Relaxed structures: F-43m BeSe(110) on P63/mmc WSe2(0001)

5 cells of BeSe(110) on 10 of WSe2(0001), with [1-12] along [11-20]; the film is strained by +4.9% and −4.4% in the plane and +0.4% along its normal. The learned potential PET-MAD placed the film on the substrate, for up to three pairs of terminations. DFT then relaxed up to 6 Å on each side of the interface, with the rest of the substrate held and the rest of the film rigid, and the same atoms of each slab alone.

The interface (50 Be, 130 Se and 40 W atoms), relaxed in r2SCAN+rVV10:
220
Lattice="-6.5986 0 0 -1.6497 -14.2865 0 0 0 56" pbc="T T F"
Se -6.592 -13.341 6.512
Se -3.293 -13.341 6.512
Se -4.942 -10.484 6.512
Se -1.643 -10.484 6.512
Se -6.592 -7.626 6.512
Se -3.293 -7.626 6.512
Se -4.942 -4.769 6.512
Se -1.643 -4.769 6.512
Se -6.592 -1.912 6.512
Se -3.293 -1.912 6.512
W -4.945 -12.388 8.175
W -1.646 -12.388 8.175
W -6.595 -9.531 8.175
W -3.296 -9.531 8.175
W -4.945 -6.674 8.175
W -1.646 -6.674 8.175
W -6.595 -3.817 8.175
W -3.296 -3.817 8.175
W -4.945 -0.959 8.175
W -1.646 -0.959 8.175
Se -6.595 -13.341 9.836
Se -3.296 -13.341 9.836
Se -4.945 -10.484 9.836
Se -1.646 -10.484 9.836
Se -6.595 -7.627 9.836
Se -3.296 -7.627 9.836
Se -4.945 -4.769 9.836
Se -1.646 -4.769 9.836
Se -6.595 -1.912 9.836
Se -3.296 -1.912 9.836
Se -4.949 -12.382 13.152
Se -1.65 -12.382 13.152
Se -6.599 -9.524 13.152
Se -3.299 -9.524 13.152
Se -4.949 -6.667 13.152
Se -1.65 -6.667 13.152
Se -6.599 -3.81 13.152
Se -3.299 -3.81 13.152
Se -4.949 -0.952 13.152
Se -1.65 -0.952 13.152
W -6.599 -13.334 14.818
W -3.299 -13.334 14.818
W -4.949 -10.477 14.818
W -1.65 -10.477 14.818
W -6.599 -7.619 14.818
W -3.299 -7.619 14.818
W -4.949 -4.762 14.818
W -1.65 -4.762 14.818
W -6.599 -1.905 14.818
W -3.299 -1.905 14.818
Se -4.949 -12.382 16.484
Se -1.65 -12.382 16.484
Se -6.599 -9.524 16.484
Se -3.299 -9.524 16.484
Se -4.949 -6.667 16.484
Se -1.65 -6.667 16.484
Se -6.599 -3.81 16.484
Se -3.299 -3.81 16.484
Se -4.949 -0.952 16.484
Se -1.65 -0.952 16.484
Se -6.599 -13.334 19.693
Se -3.299 -13.334 19.693
Se -4.949 -10.477 19.693
Se -1.65 -10.477 19.693
Se -6.599 -7.619 19.693
Se -3.299 -7.619 19.693
Se -4.949 -4.762 19.693
Se -1.65 -4.762 19.693
Se -6.599 -1.905 19.693
Se -3.299 -1.905 19.693
W -4.949 -12.382 21.36
W -1.65 -12.382 21.36
W -6.599 -9.524 21.36
W -3.299 -9.524 21.36
W -4.949 -6.667 21.36
W -1.65 -6.667 21.36
W -6.599 -3.81 21.36
W -3.299 -3.81 21.36
W -4.949 -0.952 21.36
W -1.65 -0.952 21.36
Se -6.599 -13.334 23.026
Se -3.299 -13.334 23.026
Se -4.949 -10.477 23.026
Se -1.65 -10.477 23.026
Se -6.599 -7.619 23.026
Se -3.299 -7.619 23.026
Se -4.949 -4.762 23.026
Se -1.65 -4.762 23.026
Se -6.599 -1.905 23.026
Se -3.299 -1.905 23.026
Se -6.597 -11.434 26.249
Se -3.306 -11.433 26.246
Se -4.951 -8.567 26.24
Se -1.643 -8.57 26.241
Se -6.596 -5.705 26.252
Se -3.29 -5.709 26.25
Se -4.945 -2.856 26.262
Se -1.648 -2.853 26.265
Se -3.3 -0.004 26.264
Se -0.004 -0.005 26.26
W -4.953 -12.382 27.92
W -1.653 -12.378 27.909
W -6.596 -9.527 27.908
W -3.299 -9.519 27.897
W -4.944 -6.662 27.905
W -1.642 -6.671 27.912
W -6.596 -3.807 27.924
W -3.294 -3.812 27.925
W -4.95 -0.952 27.926
W -1.653 -0.951 27.931
Se -4.955 -14.285 29.597
Se -1.652 -14.273 29.582
Se -6.606 -11.43 29.58
Se -3.301 -11.411 29.567
Se -4.944 -8.564 29.564
Se -1.649 -8.583 29.569
Se -6.59 -5.716 29.58
Se -3.291 -5.729 29.576
Se -4.944 -2.86 29.586
Se -1.647 -2.859 29.598
Se -3.224 -12.835 32.882
Se -5.535 -9.968 32.882
Se -1.248 -7.098 32.881
Se -3.557 -4.243 32.878
Se -5.864 -1.399 32.88
Be -7.865 -13.64 33.395
Be -3.577 -10.785 33.391
Be -5.889 -7.919 33.392
Be -1.6 -5.054 33.396
Be -3.906 -2.201 33.398
Be -2.288 -7.726 34.748
Be -4.596 -4.866 34.748
Be -4.263 -13.444 34.755
Se -6.475 -12.77 34.809
Be -6.575 -10.588 34.751
Se -2.188 -9.911 34.805
Se -4.498 -7.05 34.806
Se -6.806 -4.193 34.81
Be -0.304 -2.011 34.754
Se -2.516 -1.339 34.813
Be -7.582 -13.441 36.645
Se -3.193 -12.769 36.625
Be -3.293 -10.582 36.643
Se -5.504 -9.913 36.623
Be -5.603 -7.725 36.643
Se -1.215 -7.056 36.622
Be -1.314 -4.869 36.645
Se -3.524 -4.199 36.623
Be -3.623 -2.012 36.646
Se -5.833 -1.341 36.625
Be -4.277 -13.439 38.455
Se -6.485 -12.768 38.455
Be -6.587 -10.582 38.455
Se -2.196 -9.91 38.455
Be -2.298 -7.724 38.455
Se -4.506 -7.053 38.455
Be -4.607 -4.867 38.455
Se -6.815 -4.196 38.455
Be -0.318 -2.01 38.455
Se -2.526 -1.338 38.455
Be -7.577 -13.439 40.285
Se -3.186 -12.768 40.284
Be -3.288 -10.582 40.285
Se -5.495 -9.91 40.284
Be -5.597 -7.724 40.285
Se -1.206 -7.053 40.284
Be -1.308 -4.867 40.285
Se -3.516 -4.196 40.284
Be -3.618 -2.01 40.285
Se -5.825 -1.338 40.284
Be -4.277 -13.439 42.114
Se -6.485 -12.768 42.114
Be -6.587 -10.582 42.114
Se -2.196 -9.91 42.114
Be -2.298 -7.724 42.114
Se -4.506 -7.053 42.114
Be -4.607 -4.867 42.114
Se -6.815 -4.196 42.114
Be -0.318 -2.01 42.114
Se -2.526 -1.338 42.114
Be -7.577 -13.439 43.943
Se -3.186 -12.768 43.943
Be -3.288 -10.582 43.943
Se -5.495 -9.91 43.943
Be -5.597 -7.724 43.943
Se -1.206 -7.053 43.943
Be -1.308 -4.867 43.943
Se -3.516 -4.196 43.943
Be -3.618 -2.01 43.943
Se -5.825 -1.338 43.943
Be -4.287 -13.439 45.747
Be -6.597 -10.582 45.747
Be -2.308 -7.724 45.747
Be -4.617 -4.867 45.747
Be -0.328 -2.01 45.747
Se -6.496 -12.767 45.769
Se -2.207 -9.909 45.769
Se -4.516 -7.052 45.769
Se -6.826 -4.195 45.769
Se -2.537 -1.338 45.769
Be -7.568 -13.438 47.643
Se -3.189 -12.765 47.58
Be -3.279 -10.581 47.643
Se -5.499 -9.908 47.58
Be -5.588 -7.724 47.643
Se -1.21 -7.051 47.58
Be -1.299 -4.867 47.643
Se -3.519 -4.193 47.58
Be -3.608 -2.009 47.643
Se -5.829 -1.336 47.58
Be -4.601 -13.645 48.977
Be -6.911 -10.788 48.977
Be -2.621 -7.93 48.977
Be -4.931 -5.073 48.977
Be -0.642 -2.216 48.977
Se -6.545 -12.822 49.524
Se -2.256 -9.964 49.524
Se -4.565 -7.107 49.524
Se -6.875 -4.25 49.524
Se -2.586 -1.392 49.524

The strained slab of F-43m BeSe(110) alone (50 Be and 50 Se atoms), relaxed in r2SCAN+rVV10:
100
Lattice="-6.5986 0 0 -1.6497 -14.2865 0 0 0 30.24" pbc="T T F"
Se -3.228 -12.825 6.787
Se -5.537 -9.967 6.787
Se -1.248 -7.11 6.787
Se -3.557 -4.252 6.787
Se -5.867 -1.395 6.787
Be -7.876 -13.642 7.328
Be -3.587 -10.784 7.327
Be -5.896 -7.927 7.328
Be -1.607 -5.07 7.328
Be -3.917 -2.212 7.328
Be -4.267 -13.442 8.664
Se -6.48 -12.769 8.734
Be -6.576 -10.585 8.664
Se -2.19 -9.911 8.734
Be -2.287 -7.728 8.665
Se -4.5 -7.054 8.734
Be -4.596 -4.87 8.665
Se -6.809 -4.197 8.734
Be -0.308 -2.013 8.664
Se -2.52 -1.339 8.734
Se -3.195 -12.771 10.543
Se -5.505 -9.914 10.543
Se -1.215 -7.056 10.543
Se -3.525 -4.199 10.543
Se -5.835 -1.342 10.543
Be -7.583 -13.441 10.569
Be -3.294 -10.584 10.569
Be -5.604 -7.727 10.569
Be -1.314 -4.869 10.569
Be -3.624 -2.012 10.569
Be -4.277 -13.438 12.376
Se -6.484 -12.766 12.376
Be -6.586 -10.581 12.376
Se -2.195 -9.909 12.376
Be -2.297 -7.723 12.376
Se -4.505 -7.052 12.376
Be -4.607 -4.866 12.376
Se -6.814 -4.194 12.376
Be -0.318 -2.009 12.376
Se -2.525 -1.337 12.376
Be -7.576 -13.438 14.206
Se -3.185 -12.766 14.205
Be -3.287 -10.581 14.206
Se -5.495 -9.909 14.205
Be -5.596 -7.723 14.206
Se -1.206 -7.052 14.205
Be -1.307 -4.866 14.206
Se -3.515 -4.194 14.205
Be -3.617 -2.009 14.206
Se -5.825 -1.337 14.205
Be -4.277 -13.438 16.035
Se -6.484 -12.766 16.035
Be -6.586 -10.581 16.035
Se -2.195 -9.909 16.035
Be -2.297 -7.723 16.035
Se -4.505 -7.052 16.035
Be -4.607 -4.866 16.035
Se -6.814 -4.194 16.035
Be -0.318 -2.009 16.035
Se -2.525 -1.337 16.035
Be -7.576 -13.438 17.864
Se -3.185 -12.766 17.864
Be -3.287 -10.581 17.864
Se -5.495 -9.909 17.864
Be -5.596 -7.723 17.864
Se -1.206 -7.052 17.864
Be -1.307 -4.866 17.864
Se -3.515 -4.194 17.864
Be -3.617 -2.009 17.864
Se -5.825 -1.337 17.864
Be -4.287 -13.438 19.668
Se -6.495 -12.766 19.69
Be -6.596 -10.58 19.668
Se -2.206 -9.908 19.69
Be -2.307 -7.723 19.668
Se -4.516 -7.051 19.69
Be -4.617 -4.866 19.668
Se -6.825 -4.194 19.69
Be -0.327 -2.009 19.668
Se -2.536 -1.337 19.69
Se -3.188 -12.764 21.501
Se -5.498 -9.907 21.501
Se -1.209 -7.05 21.501
Se -3.518 -4.192 21.501
Se -5.828 -1.335 21.501
Be -7.567 -13.437 21.564
Be -3.278 -10.58 21.564
Be -5.587 -7.723 21.564
Be -1.298 -4.865 21.564
Be -3.608 -2.008 21.564
Be -4.6 -13.644 22.898
Be -6.91 -10.787 22.898
Be -2.62 -7.929 22.898
Be -4.93 -5.072 22.898
Be -0.641 -2.215 22.898
Se -6.544 -12.82 23.445
Se -2.255 -9.963 23.445
Se -4.564 -7.106 23.445
Se -6.874 -4.248 23.445
Se -2.585 -1.391 23.445
